Relaxed surfaces of NiTi4C2 (I4/mmm)

Miller indices refer to the conventional cell with roughly a = 3.0 Å, c = 18.9 Å. A slab's termination, or an adsorbate's site, needn't be the most stable one. Unless it was free, the lattice is the bulk crystal's, which may come from another functional.

A (110) slab (16 C, 8 Ni and 32 Ti atoms), relaxed in r2SCAN:
56
Lattice="4.3051 0 0 0 18.7617 0 0 0 21.1577" pbc="T T F"
C 2.153 3.556 7.266
C 0 5.825 7.266
C 0 12.937 7.266
C 2.153 15.206 7.266
Ti 2.153 1.512 7.363
Ti 0 3.708 7.446
Ti 2.153 5.673 7.446
Ti 0 7.869 7.363
Ti 0 10.893 7.363
Ti 2.153 13.089 7.446
Ti 0 15.054 7.446
Ti 2.153 17.25 7.363
Ni 0 0 7.592
Ni 2.153 9.381 7.592
Ni 2.153 0 9.494
Ti 0 1.494 9.492
C 0 3.577 9.493
Ti 2.153 3.672 9.527
Ti 0 5.709 9.527
C 2.153 5.804 9.493
Ti 2.153 7.887 9.492
Ni 0 9.381 9.494
Ti 2.153 10.875 9.492
C 2.153 12.958 9.493
Ti 0 13.053 9.527
Ti 2.153 15.09 9.527
C 0 15.185 9.493
Ti 0 17.268 9.492
Ti 0 3.672 11.63
Ti 2.153 5.709 11.63
Ti 2.153 13.053 11.63
Ti 0 15.09 11.63
Ni 0 0 11.664
Ti 2.153 1.494 11.666
C 2.153 3.577 11.665
C 0 5.804 11.665
Ti 0 7.887 11.666
Ni 2.153 9.381 11.664
Ti 0 10.875 11.666
C 0 12.958 11.665
C 2.153 15.185 11.665
Ti 2.153 17.268 11.666
Ni 2.153 0 13.566
Ni 0 9.381 13.566
Ti 2.153 3.708 13.712
Ti 0 5.673 13.712
Ti 0 13.089 13.712
Ti 2.153 15.054 13.712
Ti 0 1.512 13.795
Ti 2.153 7.869 13.795
Ti 2.153 10.893 13.795
Ti 0 17.25 13.795
C 0 3.556 13.892
C 2.153 5.825 13.892
C 2.153 12.937 13.892
C 0 15.206 13.892

A (110) slab with H added as an adsorbate (32 C, 1 H, 16 Ni and 64 Ti atoms, net moment 0.6 μB), relaxed in r2SCAN with the first 56 atoms held:
113
Lattice="8.6102 0 0 0 18.7617 0 0 0 21.1577" pbc="T T F"
C 2.153 3.556 6.016
C 6.458 3.556 6.016
C 0 5.825 6.016
C 4.305 5.825 6.016
C 0 12.937 6.016
C 4.305 12.937 6.016
C 2.153 15.206 6.016
C 6.458 15.206 6.016
Ti 2.153 1.512 6.113
Ti 6.458 1.512 6.113
Ti 0 7.869 6.113
Ti 4.305 7.869 6.113
Ti 0 10.893 6.113
Ti 4.305 10.893 6.113
Ti 2.153 17.25 6.113
Ti 6.458 17.25 6.113
Ti 0 3.708 6.196
Ti 4.305 3.708 6.196
Ti 2.153 5.673 6.196
Ti 6.458 5.673 6.196
Ti 2.153 13.089 6.196
Ti 6.458 13.089 6.196
Ti 0 15.054 6.196
Ti 4.305 15.054 6.196
Ni 0 0 6.342
Ni 4.305 0 6.342
Ni 2.153 9.381 6.342
Ni 6.458 9.381 6.342
Ni 2.153 0 8.244
Ni 6.458 0 8.244
Ti 0 1.494 8.242
Ti 4.305 1.494 8.242
C 0 3.577 8.243
C 4.305 3.577 8.243
C 2.153 5.804 8.243
C 6.458 5.804 8.243
Ti 2.153 7.887 8.242
Ti 6.458 7.887 8.242
Ni 0 9.381 8.244
Ni 4.305 9.381 8.244
Ti 2.153 10.875 8.242
Ti 6.458 10.875 8.242
C 2.153 12.958 8.243
C 6.458 12.958 8.243
C 0 15.185 8.243
C 4.305 15.185 8.243
Ti 0 17.268 8.242
Ti 4.305 17.268 8.242
Ti 2.153 3.672 8.277
Ti 6.458 3.672 8.277
Ti 0 5.709 8.277
Ti 4.305 5.709 8.277
Ti 0 13.053 8.277
Ti 4.305 13.053 8.277
Ti 2.153 15.09 8.277
Ti 6.458 15.09 8.277
Ni 0 -0.002 10.417
Ni 4.305 0.003 10.416
Ti 2.151 1.493 10.416
Ti 6.459 1.493 10.415
C 2.152 3.574 10.414
C 6.458 3.574 10.414
Ti 0 3.671 10.378
Ti 4.305 3.67 10.377
Ti 2.153 5.703 10.379
Ti 6.457 5.703 10.379
C 0 5.798 10.418
C 4.305 5.799 10.414
Ti 0 7.874 10.407
Ti 4.305 7.883 10.418
Ni 2.145 9.382 10.415
Ni 6.465 9.381 10.415
Ti 0 10.887 10.42
Ti 4.305 10.876 10.425
C 0 12.967 10.416
C 4.305 12.963 10.415
Ti 2.153 13.06 10.379
Ti 6.457 13.061 10.379
Ti 0 15.096 10.377
Ti 4.305 15.092 10.377
C 2.153 15.19 10.414
C 6.457 15.19 10.414
Ti 2.154 17.272 10.414
Ti 6.456 17.272 10.414
Ni 2.153 0 12.317
Ni 6.458 0 12.317
Ni 0 9.3 12.312
Ni 4.305 9.394 12.327
Ti 0 1.512 12.548
Ti 2.152 3.698 12.46
Ti 6.459 3.698 12.46
Ti 0 5.669 12.467
Ti 4.305 5.657 12.463
Ti 2.19 7.848 12.536
Ti 6.421 7.848 12.536
Ti 2.182 10.908 12.542
Ti 6.428 10.908 12.543
Ti 0 13.123 12.465
Ti 4.305 13.094 12.462
Ti 2.155 15.067 12.462
Ti 6.455 15.067 12.462
Ti 4.305 17.256 12.55
Ti 4.305 1.506 12.55
C 4.305 3.545 12.643
C 0 3.554 12.643
C 2.155 5.814 12.647
C 6.456 5.814 12.647
H 0 11.005 12.554
C 2.151 12.954 12.647
C 6.459 12.954 12.647
C 0 15.227 12.644
C 4.305 15.217 12.643
Ti 0 17.263 12.551

A (110) slab with H added as an adsorbate (32 C, 1 H, 16 Ni and 64 Ti atoms, net moment 1.2 μB), relaxed in r2SCAN with the first 56 atoms held:
113
Lattice="8.6102 0 0 0 18.7617 0 0 0 21.1577" pbc="T T F"
C 2.153 3.556 6.016
C 6.458 3.556 6.016
C 0 5.825 6.016
C 4.305 5.825 6.016
C 0 12.937 6.016
C 4.305 12.937 6.016
C 2.153 15.206 6.016
C 6.458 15.206 6.016
Ti 2.153 1.512 6.113
Ti 6.458 1.512 6.113
Ti 0 7.869 6.113
Ti 4.305 7.869 6.113
Ti 0 10.893 6.113
Ti 4.305 10.893 6.113
Ti 2.153 17.25 6.113
Ti 6.458 17.25 6.113
Ti 0 3.708 6.196
Ti 4.305 3.708 6.196
Ti 2.153 5.673 6.196
Ti 6.458 5.673 6.196
Ti 2.153 13.089 6.196
Ti 6.458 13.089 6.196
Ti 0 15.054 6.196
Ti 4.305 15.054 6.196
Ni 0 0 6.342
Ni 4.305 0 6.342
Ni 2.153 9.381 6.342
Ni 6.458 9.381 6.342
Ni 2.153 0 8.244
Ni 6.458 0 8.244
Ti 0 1.494 8.242
Ti 4.305 1.494 8.242
C 0 3.577 8.243
C 4.305 3.577 8.243
C 2.153 5.804 8.243
C 6.458 5.804 8.243
Ti 2.153 7.887 8.242
Ti 6.458 7.887 8.242
Ni 0 9.381 8.244
Ni 4.305 9.381 8.244
Ti 2.153 10.875 8.242
Ti 6.458 10.875 8.242
C 2.153 12.958 8.243
C 6.458 12.958 8.243
C 0 15.185 8.243
C 4.305 15.185 8.243
Ti 0 17.268 8.242
Ti 4.305 17.268 8.242
Ti 2.153 3.672 8.277
Ti 6.458 3.672 8.277
Ti 0 5.709 8.277
Ti 4.305 5.709 8.277
Ti 0 13.053 8.277
Ti 4.305 13.053 8.277
Ti 2.153 15.09 8.277
Ti 6.458 15.09 8.277
Ni 0 0 10.416
Ni 4.305 0 10.415
Ti 2.153 1.493 10.417
Ti 6.458 1.492 10.418
C 2.152 3.576 10.415
C 6.457 3.574 10.415
Ti -0.001 3.671 10.379
Ti 4.304 3.672 10.378
Ti 2.152 5.706 10.38
Ti 6.457 5.704 10.38
C 4.304 5.802 10.415
C 8.609 5.8 10.414
Ti 0.006 7.878 10.422
Ti 4.308 7.885 10.42
Ni 2.152 9.381 10.395
Ni 6.492 9.381 10.443
Ti 0.006 10.884 10.422
Ti 4.308 10.877 10.42
C 4.304 12.96 10.415
C 8.609 12.961 10.414
Ti 2.152 13.056 10.38
Ti 6.457 13.058 10.38
Ti -0.001 15.091 10.379
Ti 4.304 15.09 10.378
C 2.152 15.186 10.415
C 6.457 15.187 10.415
Ti 2.153 17.268 10.417
Ti 6.458 17.269 10.418
Ni 2.152 0 12.316
Ni 6.457 0 12.317
Ni 4.36 9.381 12.309
Ni 8.554 9.381 12.392
Ti 0.001 1.509 12.549
Ti 4.303 1.509 12.549
Ti 2.15 3.705 12.461
Ti 6.456 3.701 12.462
Ti -0.001 5.671 12.461
Ti 4.302 5.668 12.463
Ti 6.433 7.853 12.546
Ti 6.433 10.908 12.546
Ti -0.001 13.091 12.461
Ti 4.302 13.093 12.463
Ti 2.15 15.056 12.461
Ti 6.456 15.061 12.462
Ti 0.001 17.252 12.549
Ti 4.303 17.253 12.549
C 0 3.549 12.643
C 4.303 3.549 12.642
C 2.152 5.825 12.643
C 6.455 5.814 12.648
Ti 2.148 7.878 12.552
Ti 2.148 10.884 12.552
C 2.152 12.937 12.643
C 6.455 12.947 12.648
C 0 15.212 12.643
C 4.303 15.213 12.642
H 1.207 9.381 13.505

A (110) slab (32 C, 16 Ni and 64 Ti atoms), relaxed in r2SCAN with the first 56 atoms held:
112
Lattice="8.6102 0 0 0 18.7617 0 0 0 21.1577" pbc="T T F"
C 2.153 3.556 6.016
C 6.458 3.556 6.016
C 0 5.825 6.016
C 4.305 5.825 6.016
C 0 12.937 6.016
C 4.305 12.937 6.016
C 2.153 15.206 6.016
C 6.458 15.206 6.016
Ti 2.153 1.512 6.113
Ti 6.458 1.512 6.113
Ti 0 7.869 6.113
Ti 4.305 7.869 6.113
Ti 0 10.893 6.113
Ti 4.305 10.893 6.113
Ti 2.153 17.25 6.113
Ti 6.458 17.25 6.113
Ti 0 3.708 6.196
Ti 4.305 3.708 6.196
Ti 2.153 5.673 6.196
Ti 6.458 5.673 6.196
Ti 2.153 13.089 6.196
Ti 6.458 13.089 6.196
Ti 0 15.054 6.196
Ti 4.305 15.054 6.196
Ni 0 0 6.342
Ni 4.305 0 6.342
Ni 2.153 9.381 6.342
Ni 6.458 9.381 6.342
Ni 2.153 0 8.244
Ni 6.458 0 8.244
Ti 0 1.494 8.242
Ti 4.305 1.494 8.242
C 0 3.577 8.243
C 4.305 3.577 8.243
C 2.153 5.804 8.243
C 6.458 5.804 8.243
Ti 2.153 7.887 8.242
Ti 6.458 7.887 8.242
Ni 0 9.381 8.244
Ni 4.305 9.381 8.244
Ti 2.153 10.875 8.242
Ti 6.458 10.875 8.242
C 2.153 12.958 8.243
C 6.458 12.958 8.243
C 0 15.185 8.243
C 4.305 15.185 8.243
Ti 0 17.268 8.242
Ti 4.305 17.268 8.242
Ti 2.153 3.672 8.277
Ti 6.458 3.672 8.277
Ti 0 5.709 8.277
Ti 4.305 5.709 8.277
Ti 0 13.053 8.277
Ti 4.305 13.053 8.277
Ti 2.153 15.09 8.277
Ti 6.458 15.09 8.277
Ni 4.305 0.002 10.417
Ti 2.152 1.494 10.418
Ti 6.458 1.494 10.418
C 2.153 3.577 10.415
C 6.458 3.577 10.415
Ti 0 3.673 10.379
Ti 4.305 3.673 10.379
Ti 2.153 5.707 10.379
Ti 6.458 5.707 10.379
C 0 5.804 10.415
C 4.305 5.804 10.415
Ti 0 7.887 10.419
Ti 4.305 7.887 10.418
Ni 2.152 9.378 10.416
Ni 6.458 9.378 10.416
Ti 0 10.875 10.42
Ti 4.305 10.875 10.42
C 0 12.958 10.416
C 4.305 12.958 10.415
Ti 2.153 13.055 10.379
Ti 6.458 13.055 10.379
Ti 0 15.089 10.379
Ti 4.305 15.088 10.379
C 2.153 15.185 10.415
C 6.458 15.185 10.415
Ti 2.153 17.268 10.417
Ti 6.457 17.268 10.417
Ni 0 18.76 10.417
Ni 2.153 0 12.316
Ni 6.458 0 12.316
Ni 0 9.381 12.319
Ni 4.305 9.377 12.317
Ti 0 1.513 12.55
Ti 4.305 1.512 12.55
Ti 2.153 3.707 12.461
Ti 6.458 3.707 12.461
Ti 0 5.672 12.461
Ti 4.305 5.673 12.461
Ti 2.154 7.868 12.549
Ti 6.456 7.868 12.549
Ti 2.153 10.895 12.55
Ti 6.457 10.895 12.55
Ti 0 13.09 12.462
Ti 4.305 13.09 12.461
Ti 2.152 15.055 12.461
Ti 6.458 15.055 12.461
Ti 4.305 17.25 12.549
Ti 0 17.251 12.549
C 0 3.554 12.644
C 4.305 3.553 12.644
C 2.153 5.827 12.644
C 6.457 5.827 12.644
C 2.152 12.936 12.645
C 6.459 12.937 12.645
C 0 15.21 12.643
C 4.305 15.209 12.644
